Relaxed structures: Mg3Ba on amorphous SiO2

The learned potential PET-MAD made the oxide and the electrode by melting and quenching. DFT then relaxed the atoms toward forces of 0.1 eV/Å.

A periodic stack of oxide and electrode (Ba9Mg27O68Si34), relaxed in r2SCAN:
138
Lattice="10.5 0 0 0 10.5 0 0 0 26.8929" pbc="T T T"
Si 7.251 8.633 0.028
O 0.415 5.247 0.182
O 5.248 4.898 0.371
O 6.756 7.175 0.544
Si 3.132 8.168 0.576
Si 5.048 3.401 0.966
O 4.233 7.154 1.142
Si 5.568 6.272 1.177
O 7.373 9.702 1.231
O 6.538 2.839 1.256
O 9.155 3.718 1.334
Si 0.113 4.419 1.546
O 1.344 3.375 1.685
O 2.719 9.064 1.833
Si 7.932 2.955 2.081
O 2.536 1.129 2.171
O 4.007 3.367 2.215
O 8.447 1.442 2.312
Si 2.546 2.71 2.528
Si 8.022 10.398 2.527
O 5.94 5.794 2.676
O 0.075 5.285 2.912
O 9.322 9.54 2.934
Si 2.592 10.21 2.93
O 7.556 3.78 3.437
O 8.267 6.326 3.662
O 6.945 10.392 3.731
Si 7.03 5.292 3.764
O 1.263 9.89 3.772
O 3.787 10.276 4.032
O 2.308 2.891 4.108
Si 10.389 9.13 4.067
Si 9.824 6.04 4.151
O 10.495 7.545 4.219
O 4.764 7.386 5.097
O 6.357 5.274 5.247
Si 6.858 0.244 5.302
O 0.234 1.798 5.355
Si 4.004 0.311 5.546
Si 1.759 2.415 5.541
O 9.919 9.685 5.539
O 5.465 1.04 5.585
O 9.734 5.408 5.603
O 8.165 1.045 5.821
Si 5.138 6.036 6.012
O 6.689 9.263 6.043
Si 9.762 0.717 6.147
O 2.753 1.187 6.07
Si 5.304 8.399 6.27
O 4.016 5.049 6.519
O 1.762 3.61 6.593
O 4.143 9.516 6.574
Ba 8.892 7.435 7.053
Si 2.39 5.203 7.192
O 5.737 7.108 7.225
O 10.129 0.809 7.669
Ba 9.837 3.596 7.771
Ba 1.7 9.995 8.603
Mg 2.005 5.154 10.018
Mg 10.136 7.374 10.433
Ba 5.855 5.913 10.867
Mg 0.996 2.32 11.164
Mg 9.352 4.642 11.161
Mg 2.581 7.67 11.684
Mg 3.265 0.288 11.848
Mg 0.245 9.967 12.112
Ba 7.497 1.492 12.396
Mg 3.681 3.189 12.646
Mg 8.046 8.413 12.771
Mg 1.217 4.641 13.187
Mg 5.096 8.832 13.259
Mg 0.177 7.248 13.535
Mg 1.184 1.683 14.139
Mg 8.645 4.979 14.176
Mg 3.497 6.331 14.424
Mg 2.209 9.174 14.451
Mg 4.308 1.016 14.644
Mg 5.785 3.982 14.724
Mg 9.791 9.757 15.037
Mg 6.615 6.976 15.321
Mg 6.96 9.987 15.385
Mg 8.609 2.05 16.221
Mg 3.153 3.571 16.209
Mg 4.414 8.86 16.381
Ba 0.578 6.444 17.169
Mg 5.598 1.599 17.317
Mg 7.115 4.484 17.466
Mg 4.476 6.037 17.531
Ba 1.588 0.508 17.823
Ba 7.411 8.229 18.871
O 9.246 6.418 19.161
Ba 4.577 3.529 20.131
Si 0.441 8.725 20.075
O 0.721 2.019 20.612
Si 9.802 6.164 20.626
O 1.609 9.948 20.682
O 10.453 4.661 20.825
O 9.531 9.329 20.925
O 0.476 7.265 20.96
Si 1.335 0.778 21.538
Si 10.43 3.198 21.46
O 8.921 2.665 21.617
O 8.538 6.297 21.707
O 6.33 2.396 22.148
O 2.597 1.57 22.262
O 6.093 7.199 22.39
Si 9.454 9.903 22.431
O 8.075 0.276 22.521
Si 7.87 1.856 22.512
O 3.273 6.813 22.605
O 0.229 0.394 22.678
Si 7.387 6.274 22.817
O 0.688 3.232 22.932
O 3.12 4.192 22.901
O 6.732 4.817 23.053
Si 2.23 2.845 23.241
Si 4.714 7.321 23.25
Si 6.431 3.334 23.542
O 9.434 8.841 23.629
Si 3.172 5.605 23.745
O 4.605 8.809 23.83
O 7.784 2.542 24.021
O 7.956 6.786 24.242
O 4.609 6.117 24.403
O 5.161 3.193 24.486
O 2.657 2.414 24.741
Si 9.132 7.764 24.781
O 4.639 0.645 24.893
O 2.064 5.525 24.916
O 10.463 6.932 25.089
Si 4.183 2.137 25.24
Si 4.788 9.584 25.233
O 6.239 9.255 25.832
Si 1.085 6.253 26.011
O 8.667 8.455 26.167
O 3.676 9.138 26.302
O 4.32 2.427 26.799
O 1.881 7.365 26.862

A periodic stack of oxide and electrode (Ba9Mg27O68Si34), relaxed in r2SCAN:
138
Lattice="10.5 0 0 0 10.5 0 0 0 27.6159" pbc="T T T"
O 4.928 1.457 0.25
Si 9.333 7.496 1.246
O 7.906 8.264 1.295
Si 6.414 8.856 1.326
O 2.941 0.284 1.379
Si 5.522 1.332 1.743
O 10.361 8.595 1.816
O 6.296 10.415 1.872
O 6.204 2.753 2.232
O 9.582 6.162 2.172
O 5.672 7.854 2.331
O 0.829 0.349 2.571
O 4.013 4.43 2.836
O 1.656 5.843 2.839
Si 2.399 0.764 2.88
O 4.272 1.657 2.883
Si 10.393 9.656 3.012
Si 4.947 3.177 3.238
Si 0.115 5.587 3.319
O 8.935 10.271 3.458
O 0.019 3.989 3.582
Si 3.039 5.523 3.628
O 1.945 2.161 3.679
O 3.813 6.935 3.772
Si 5.335 7.421 3.815
O 2.937 10.161 3.99
O 0.446 8.954 4.373
Si 0.671 2.802 4.491
O 6.249 6.244 4.5
O 5.458 3.304 4.746
O 10.282 6.277 4.741
Si 8.798 0.618 4.837
O 9.815 1.892 4.808
O 5.595 8.699 4.794
O 7.217 0.903 5.106
O 2.755 4.976 5.084
Si 3.137 10.212 5.583
O 4.376 0.799 5.776
Si 0.295 9.353 5.93
O 1.25 3.19 5.976
Si 6.725 6.235 6.063
O 9.405 10.229 6.101
Si 5.978 0.842 6.182
O 8.194 6.854 6.183
Si 9.812 6.547 6.271
O 1.627 10.286 6.296
Si 5.424 3.532 6.353
Si 5.306 8.668 6.401
O 3.707 8.942 6.48
Si 2.399 4.416 6.636
O 6.463 4.76 6.693
O 0.066 7.97 6.758
O 3.952 3.703 6.927
O 6.133 2.212 7.032
O 5.755 7.228 6.965
O 6.171 9.928 7.014
O 10.041 5.429 7.348
Ba 9.915 3.014 8.015
Ba 8.211 9.518 9.117
Ba 1.111 6.169 9.444
Ba 2.623 10.379 9.453
Ba 5.371 5.421 9.966
Mg 5.458 9.033 11.307
Mg 10.237 1.167 11.369
Mg 2.169 3.152 11.389
Mg 8.475 6.868 11.591
Mg 5.228 1.55 12.084
Mg 0.36 8.712 12.188
Mg 3.258 7.56 12.525
Mg 7.827 9.917 13.032
Mg 2.568 0.321 13.162
Mg 1.098 5.712 13.439
Mg 4.301 4.361 13.476
Mg 6.216 6.936 13.628
Ba 8.294 3.54 13.836
Mg 10.357 0.322 14.576
Mg 4.825 9.418 14.592
Mg 1.715 3.022 14.739
Mg 9.035 7.615 14.904
Mg 1.642 8.427 14.952
Mg 4.967 1.879 15.287
Mg 3.732 6.564 15.585
Mg 7.763 0.028 16.108
Mg 2.465 0.432 16.409
Mg 0.672 5.615 16.486
Mg 6.497 5.709 16.641
Mg 10.347 2.351 17.439
Mg 0.052 9.047 17.582
Mg 7.125 2.739 17.694
Ba 3.58 3.859 18.265
Ba 5.398 9.088 18.57
Mg 8.48 0.687 19.371
Ba 8.877 5.445 19.511
Si 0.148 8.856 20.316
O 7.429 9.78 20.316
O 6.772 7.319 20.98
O 9.327 7.979 21.043
O 10.329 10.366 21.088
O 1.524 8.389 21.197
Si 7.83 8.608 21.301
O 4.207 7.882 21.567
O 5.017 5.349 21.683
O 2.488 5.963 21.693
Si 5.5 6.903 21.903
Si 2.62 7.569 21.995
O 0.771 2.056 22.222
O 3.034 3.492 22.27
Si 3.592 5.003 22.416
Si 0.205 0.547 22.488
O 7.601 8.948 22.896
Si 1.701 3.037 23.105
O 5.955 7.065 23.454
O 1.224 10.203 23.5
O 0.898 4.382 23.59
O 2.532 7.694 23.629
O 9.512 0.484 23.653
O 3.781 5.435 23.975
Si 6.841 8.247 24.141
O 2.166 2.28 24.455
Si 0.078 10.243 24.694
Si 3.076 6.675 24.781
O 5.802 9.208 24.952
Si 0.675 4.968 25.107
O 9.91 5.989 25.064
O 7.891 7.637 25.218
O 10.226 8.778 25.291
O 1.893 5.93 25.604
Si 9.418 7.41 25.708
O 3.992 7.505 25.829
O 0.434 0.829 25.863
Si 1.371 2.171 25.866
O 0.588 3.611 26.045
Si 4.782 8.887 26.183
O 3.703 10.078 26.482
O 2.478 1.935 27.011
O 9.578 7.182 27.302
O 5.693 8.728 27.512
Si 3.469 0.784 27.552
